Relaxed surfaces of SrY2Ga2O5S2 (I4/mmm)

Miller indices refer to the conventional cell with roughly a = 3.9 Å, c = 22.1 Å. A slab's termination, or an adsorbate's site, needn't be the most stable one. Unless it was free, the lattice is the bulk crystal's, which may come from another functional.

A (001) slab (2 Ga, 5 O, 2 S, 1 Sr and 2 Y atoms), relaxed in r2SCAN+rVV10:
12
Lattice="3.8327 0 0 0 3.8327 0 0 0 24.5318" pbc="T T F"
S 0 0 7.668
Y 1.916 1.916 8.617
O 1.916 0 10.134
O 0 1.916 10.134
Ga 0 0 10.348
O 0 0 12.266
Sr 1.916 1.916 12.266
Ga 0 0 14.183
O 1.916 0 14.397
O 0 1.916 14.397
Y 1.916 1.916 15.915
S 0 0 16.864
